Fr5Br2I3 (C2/m)

The starting structure is a guess, made by putting other elements into another crystal's structure, with its cell estimated from like compounds, by learned potentials and a fit to DFT's volumes.

The geometry is from HSE06 (our DFT code, 480 eV cutoff) under symmetry constraints. Single-point runs followed with the hybrid HISS+SOC (our DFT code). Values from r2SCAN (our DFT code) follow a separate relaxation.

Computing times, on virtual CPUs of a shared AMD EPYC server
Method | k-points | One run
HSE06 (our DFT code) | 5×5×5 | 82 s on 16 CPUs
HSE06 (VASP) | 3×3×3 | not given
r2SCAN (our DFT code) | 5×5×5 | 3.4 min on 4 CPUs
r2SCAN+D3(BJ)-ATM (our DFT code) | 5×5×5 | 1.9 min on 2 CPUs
HISS+SOC (our DFT code) | 3×3×3 | 15 min on 16 CPUs
One run is the wall time to compute the 10-atom cell from scratch, at fixed geometry with those k-points, plus any analysis of its bands, orbitals and charges, which differs between methods. Semilocal runs correct the energies, forces and stresses of HSE06 (VASP) and HISS+SOC (our DFT code) for a coarse k-mesh, and a single run's time leaves them out.

The formation energy's elemental references include the Br2 molecule and the I2 molecule. HISS is a doubly range-separated hybrid on PBE, with exact exchange only at middle range.

Property | Method and value
Band gap (eV) | HSE06 gives 4.47, r2SCAN gives 4.04, HISS+SOC gives 4.46
Formation energy (eV/atom) | HSE06 gives −1.765, r2SCAN gives −1.908
Volume per atom (Å³) | HSE06 gives 58.75, r2SCAN gives 58.10
Harmonic-mean electron mass (m_e) | r2SCAN gives 0.335, HISS+SOC gives 0.334
Harmonic-mean hole mass (m_e) | HISS+SOC gives 1.71

In HSE06 the gap is direct; the valence edge is mainly I p; the conduction edge is mainly Fr s and I s.

At 0 K, PBEsol in our DFT code finds no imaginary vibration at the zone centre.

The crystal is monoclinic (C2/m). Its primitive cell in extended XYZ format, in Å:
10
Lattice="0 -5.4971 0 -9.1071 2.7486 -0.0264 -2.4084 2.7486 -11.7417" pbc="T T T"
Br -4.839 0 -10.631
Br -6.676 0 -1.137
I -5.758 2.749 -5.884
I -9.759 0 -8.272
I -1.757 0 -3.496
Fr 0 0 0
Fr -4.28 -2.749 -2.195
Fr -7.235 2.749 -9.573
Fr -8.25 0 -4.599
Fr -3.265 0 -7.169